Relaxed crystal structures

MnHAsO4·H2O (P21), relaxed in r2SCAN+U+rVV10:
{"group": "P2_1", "cell": {"a": 6.805, "b": 15.711, "c": 7.93, "beta": 96.41}, "sites": [["Mn", "2a", 0.0717, 0, 0.3886], ["Mn", "2a", 0.188, 0.6163, 0.361], ["Mn", "2a", 0.3249, 0.0966, 0.0931], ["Mn", "2a", 0.4182, 0.4831, 0.1551], ["H", "2a", 0.0322, 0.1877, 0.8948], ["H", "2a", 0.0399, 0.8685, 0.1348], ["H", "2a", 0.131, 0.3702, 0.7462], ["H", "2a", 0.1233, 0.8048, 0.8712], ["H", "2a", 0.1313, 0.7912, 0.3892], ["H", "2a", 0.175, 0.7486, 0.5708], ["H", "2a", 0.3548, 0.2934, 0.6172], ["H", "2a", 0.3776, 0.3082, 0.0982], ["H", "2a", 0.3683, 0.9092, 0.5893], ["H", "2a", 0.3659, 0.2244, 0.3487], ["H", "2a", 0.419, 0.3569, 0.928], ["H", "2a", 0.4548, 0.721, 0.7635], ["As", "2a", 0.0877, 0.9456, 0.7991], ["As", "2a", 0.1694, 0.6378, 0.9083], ["As", "2a", 0.3039, 0.1516, 0.6807], ["As", "2a", 0.4311, 0.46, 0.606], ["O", "2a", 0.014, 0.8766, 0.2533], ["O", "2a", 0.0342, 0.0847, 0.1705], ["O", "2a", 0.0499, 0.8546, 0.9154], ["O", "2a", 0.1164, 0.6802, 0.1041], ["O", "2a", 0.1223, 0.5013, 0.2], ["O", "2a", 0.1106, 0.0977, 0.5822], ["O", "2a", 0.1382, 0.914, 0.6057], ["O", "2a", 0.1984, 0.7438, 0.4517], ["O", "2a", 0.2181, 0.7227, 0.7926], ["O", "2a", 0.235, 0.5247, 0.5679], ["O", "2a", 0.26, 0.185, 0.8748], ["O", "2a", 0.2807, 0.9984, 0.9016], ["O", "2a", 0.3724, 0.3755, 0.7193], ["O", "2a", 0.3682, 0.5746, 0.9483], ["O", "2a", 0.319, 0.2391, 0.551], ["O", "2a", 0.3631, 0.0097, 0.3108], ["O", "2a", 0.4284, 0.3604, 0.0524], ["O", "2a", 0.3994, 0.2137, 0.2328], ["O", "2a", 0.4847, 0.5963, 0.3182], ["O", "2a", 0.4832, 0.4169, 0.4109]]}

Mn(OH)2 (P-3m1), relaxed in r2SCAN+U+rVV10:
{"group": "P-3m1", "cell": {"a": 3.316, "c": 4.594}, "sites": [["Mn", "1a", 0, 0, 0], ["O", "2d", "1/3", "2/3", 0.2343], ["H", "2d", "1/3", "2/3", 0.4443]]}

MnAs2O4 (P21/c), relaxed in r2SCAN+U+rVV10:
{"group": "P2_1/n", "cell": {"a": 4.57, "b": 5.144, "c": 17.897, "beta": 85.78}, "sites": [["Mn", "4e", 0.5061, 0.7561, 0.2489], ["As", "4e", 0.7275, 0.9654, 0.4107], ["As", "4e", 0.2261, 0.5367, 0.4083], ["O", "4e", 0.7248, 1.0107, 0.3132], ["O", "4e", 0.2324, 0.5061, 0.3105], ["O", "4e", 0.6059, 0.6289, 0.4117], ["O", "4e", 0.1065, 0.873, 0.4148]]}

Mn7(As3O6)2(OH)8 (R-3), relaxed in r2SCAN+U+rVV10:
{"group": "R-3", "cell": {"a": 8.696, "c": 24.978}, "sites": [["Mn", "3a", 0, 0, 0], ["Mn", "18f", 0.4261, 0.1431, -0.0024], ["O", "6c", 0, 0, 0.3775], ["H", "6c", 0, 0, 0.4161], ["O", "18f", 0.0442, 0.2384, 0.0427], ["H", "18f", 0.0215, 0.2379, 0.0805], ["O", "18f", 0.901, 0.5178, 0.0445], ["As", "18f", 0.9076, 0.5204, 0.1146], ["O", "18f", 0.4642, 0.1764, 0.128]]}

Mn3H4As2O8 (P-3), relaxed in r2SCAN+U+rVV10:
{"group": "P-3", "cell": {"a": 9.926, "c": 7.176}, "sites": [["Mn", "1a", 0, 0, 0], ["Mn", "2d", "1/3", "2/3", 0.0241], ["Mn", "6g", 0.3327, -0.0053, -0.0076], ["O", "6g", 0.1136, 0.2249, 0.146], ["H", "6g", 0.1148, 0.2318, 0.2799], ["O", "6g", 0.4444, 0.891, 0.1481], ["H", "6g", 0.4413, 0.8942, 0.283], ["O", "6g", 0.7643, 0.5483, 0.1573], ["As", "6g", 0.7578, 0.553, 0.3985], ["O", "6g", 0.592, 0.1513, 0.4522]]}

MnHAsO3 (P-31m), relaxed in r2SCAN+U+rVV10:
{"group": "P-31m", "cell": {"a": 11.42, "c": 9.238}, "sites": [["Mn", "1a", 0, 0, 0], ["Mn", "2c", "1/3", "2/3", 0], ["Mn", "3f", 0.5, 0, 0], ["Mn", "6i", 0.166, 0.834, 0], ["O", "6k", 0.1673, 0, 0.1172], ["H", "6k", 0.1661, 0, 0.2212], ["O", "6k", 0.6635, 0, 0.1097], ["H", "6k", 0.652, 0, 0.2131], ["O", "12l", 0.4982, 0.6702, 0.1232], ["As", "12l", 0.5053, 0.679, 0.3139], ["O", "12l", 0.1872, 0.656, 0.3489]]}

Mn13(As3O6)4(OH)14 (P-1), relaxed in r2SCAN+U+rVV10:
{"group": "P-1", "cell": {"a": 11.853, "b": 11.858, "c": 10.47, "alpha": 66.79, "beta": 86.42, "gamma": 119.99}, "sites": [["Mn", "1a", 0, 0, 0], ["Mn", "2i", 0.3068, 0.0754, 0.004], ["Mn", "2i", 0.6088, 0.14, 0.0225], ["Mn", "2i", 0.9205, 0.2275, 0.0067], ["Mn", "2i", 0.2328, 0.3114, -0.0067], ["Mn", "2i", 0.5285, 0.373, 0.0224], ["Mn", "2i", 0.8418, 0.4529, 0.0233], ["O", "2i", 0.3135, 0.1925, 0.1207], ["O", "2i", 0.6262, 0.2673, 0.1314], ["O", "2i", 0.9458, 0.3526, 0.1182], ["O", "2i", 0.5522, 0.5107, 0.1182], ["O", "2i", 0.8658, 0.5889, 0.1214], ["O", "2i", 0.3936, 0.9595, 0.1172], ["O", "2i", 0.7094, 0.0365, 0.1227], ["H", "2i", 0.259, 0.1252, 0.2233], ["H", "2i", 0.5936, 0.2149, 0.237], ["H", "2i", 0.9435, 0.3183, 0.2192], ["H", "2i", 0.5052, 0.4718, 0.2194], ["H", "2i", 0.8428, 0.5611, 0.224], ["H", "2i", 0.3501, 0.8805, 0.2183], ["H", "2i", 0.6936, 0.9775, 0.2253], ["O", "2i", 0.0089, 0.1109, 0.1274], ["O", "2i", 0.7866, 0.8096, 0.1269], ["O", "2i", 0.0893, 0.8901, 0.1241], ["As", "2i", 0.9455, 0.0155, 0.3208], ["As", "2i", 0.7254, 0.7042, 0.3206], ["As", "2i", 0.0383, 0.7969, 0.3178], ["O", "2i", 0.8569, 0.6718, 0.3538], ["O", "2i", 0.0424, 0.9348, 0.3555], ["O", "2i", 0.7771, 0.8559, 0.3579], ["O", "2i", 0.2533, 0.4371, 0.11], ["O", "2i", 0.4736, 0.739, 0.1126], ["O", "2i", 0.1708, 0.6569, 0.1113], ["As", "2i", 0.2003, 0.3377, 0.3021], ["As", "2i", 0.4154, 0.6491, 0.3049], ["As", "2i", 0.1043, 0.5544, 0.3037], ["O", "2i", 0.2626, 0.6452, 0.3414], ["O", "2i", 0.0797, 0.3798, 0.3411], ["O", "2i", 0.3445, 0.461, 0.3401]]}

Mn4(As3O6)(OH)5 (P-1), relaxed in r2SCAN+U+rVV10:
{"group": "P-1", "cell": {"a": 8.686, "b": 8.755, "c": 7.471, "alpha": 95.8, "beta": 100.45, "gamma": 96.84}, "sites": [["Mn", "1a", 0, 0, 0], ["Mn", "1e", 0.5, 0.5, 0], ["Mn", "2i", 0.1193, 0.3719, -0.0353], ["Mn", "2i", 0.2509, 0.7436, -0.0087], ["Mn", "2i", 0.372, 0.1191, -0.0323], ["O", "2i", 0.8667, 0.8589, 0.1576], ["O", "2i", 0.1177, 0.5934, 0.1392], ["O", "2i", 0.4799, 0.7208, 0.1554], ["O", "2i", 0.6065, 0.106, 0.145], ["O", "2i", 0.7281, 0.4768, 0.1606], ["H", "2i", 0.8915, 0.8887, 0.2892], ["H", "2i", 0.1584, 0.5844, 0.266], ["H", "2i", 0.4985, 0.7444, 0.2873], ["H", "2i", 0.6009, 0.1218, 0.2732], ["H", "2i", 0.738, 0.4997, 0.292], ["O", "2i", 0.3506, 0.3313, 0.1317], ["O", "2i", 0.995, 0.2362, 0.1511], ["O", "2i", 0.2312, 0.9725, 0.1461], ["As", "2i", 0.4154, 0.3528, 0.3676], ["As", "2i", 0.0415, 0.2745, 0.3893], ["As", "2i", 0.2668, 0.9918, 0.3849], ["O", "2i", 0.11, 0.0949, 0.4386], ["O", "2i", 0.4212, 0.1571, 0.43], ["O", "2i", 0.2329, 0.3977, 0.4346]]}

Mn13(As3O6)4(OH)14 (P-1), relaxed in r2SCAN+U+rVV10:
{"group": "P-1", "cell": {"a": 8.684, "b": 14.367, "c": 9.788, "alpha": 80.99, "beta": 116.58, "gamma": 77.71}, "sites": [["Mn", "1a", 0, 0, 0], ["Mn", "2i", 0.6211, 0.0773, 0.0081], ["Mn", "2i", 0.2375, 0.1514, 0.0176], ["Mn", "2i", 0.8524, 0.2285, 0.0115], ["Mn", "2i", 0.4689, 0.3072, 0.0107], ["Mn", "2i", 0.0779, 0.3829, 0.0025], ["Mn", "2i", 0.7008, 0.458, 0.0107], ["O", "2i", 0.1054, 0.0994, 0.1399], ["O", "2i", 0.7143, 0.1811, 0.1351], ["O", "2i", 0.9509, 0.3354, 0.136], ["O", "2i", 0.7876, 0.5699, 0.1243], ["O", "2i", 0.3995, 0.6462, 0.116], ["O", "2i", 0.0121, 0.7245, 0.1151], ["O", "2i", 0.2468, 0.8755, 0.1194], ["H", "2i", 0.1662, 0.0752, 0.2545], ["H", "2i", 0.7725, 0.1599, 0.2498], ["H", "2i", 0.0352, 0.3182, 0.2487], ["H", "2i", 0.8504, 0.5533, 0.2389], ["H", "2i", 0.4581, 0.6151, 0.2291], ["H", "2i", 0.0589, 0.7167, 0.2275], ["H", "2i", 0.3297, 0.8529, 0.2328], ["O", "2i", 0.5589, 0.416, 0.1368], ["O", "2i", 0.1765, 0.4899, 0.1293], ["O", "2i", 0.3405, 0.2586, 0.1484], ["O", "2i", 0.8654, 0.947, 0.1315], ["O", "2i", 0.4908, 0.0216, 0.1387], ["O", "2i", 0.6385, 0.7985, 0.1191], ["As", "2i", 0.678, 0.3859, 0.3456], ["As", "2i", 0.2864, 0.4609, 0.3379], ["As", "2i", 0.4562, 0.2274, 0.358], ["As", "2i", 0.9935, 0.906, 0.3409], ["As", "2i", 0.6108, 0.9754, 0.3482], ["As", "2i", 0.7606, 0.7503, 0.3277], ["O", "2i", 0.3221, 0.329, 0.3864], ["O", "2i", 0.651, 0.2665, 0.3925], ["O", "2i", 0.5087, 0.4624, 0.3755], ["O", "2i", 0.6354, 0.8452, 0.3735], ["O", "2i", 0.9608, 0.7859, 0.3732], ["O", "2i", 0.8334, 0.9756, 0.388]]}

Mn13(As3O6)4(OH)14 (P-1), relaxed in r2SCAN+U+rVV10:
{"group": "P-1", "cell": {"a": 9.162, "b": 11.782, "c": 11.788, "alpha": 60.03, "beta": 87.06, "gamma": 77.46}, "sites": [["Mn", "1a", 0, 0, 0], ["Mn", "2i", 0.005, 0.9219, 0.3068], ["Mn", "2i", 0.0064, 0.3065, 0.7715], ["Mn", "2i", 0.0082, 0.8419, 0.6171], ["Mn", "2i", 0.0111, 0.5379, 0.8445], ["Mn", "2i", 0.0109, 0.7688, 0.9229], ["Mn", "2i", 0.0117, 0.6144, 0.5398], ["H", "2i", 0.2079, 0.2925, 0.3457], ["H", "2i", 0.2264, 0.137, 0.974], ["H", "2i", 0.2277, 0.8166, 0.1948], ["H", "2i", 0.2312, 0.914, 0.874], ["H", "2i", 0.2413, 0.7474, 0.4963], ["H", "2i", 0.2421, 0.4362, 0.7378], ["H", "2i", 0.2434, 0.6766, 0.805], ["As", "2i", 0.3168, 0.0327, 0.2834], ["As", "2i", 0.3182, 0.3508, 0.044], ["As", "2i", 0.3177, 0.9588, 0.578], ["As", "2i", 0.3192, 0.2018, 0.6562], ["As", "2i", 0.3201, 0.4954, 0.4344], ["As", "2i", 0.3212, 0.5717, 0.1167], ["O", "2i", 0.0996, 0.3146, 0.3394], ["O", "2i", 0.1194, 0.1564, 0.9594], ["O", "2i", 0.1203, 0.0846, 0.2611], ["O", "2i", 0.1202, 0.8444, 0.187], ["O", "2i", 0.1209, 0.0049, 0.5707], ["O", "2i", 0.1214, 0.3818, 0.0384], ["O", "2i", 0.123, 0.2341, 0.6439], ["O", "2i", 0.1236, 0.5378, 0.4132], ["O", "2i", 0.1238, 0.9281, 0.8763], ["O", "2i", 0.1251, 0.6105, 0.1153], ["O", "2i", 0.1336, 0.7731, 0.4904], ["O", "2i", 0.1346, 0.4572, 0.7252], ["O", "2i", 0.136, 0.6902, 0.8071], ["O", "2i", 0.3403, 0.0761, 0.4078], ["O", "2i", 0.3484, 0.3959, 0.166], ["O", "2i", 0.3488, 0.3185, 0.4878], ["O", "2i", 0.3672, 0.0515, 0.6476], ["O", "2i", 0.3731, 0.1728, 0.1463], ["O", "2i", 0.3775, 0.5504, 0.2708]]}
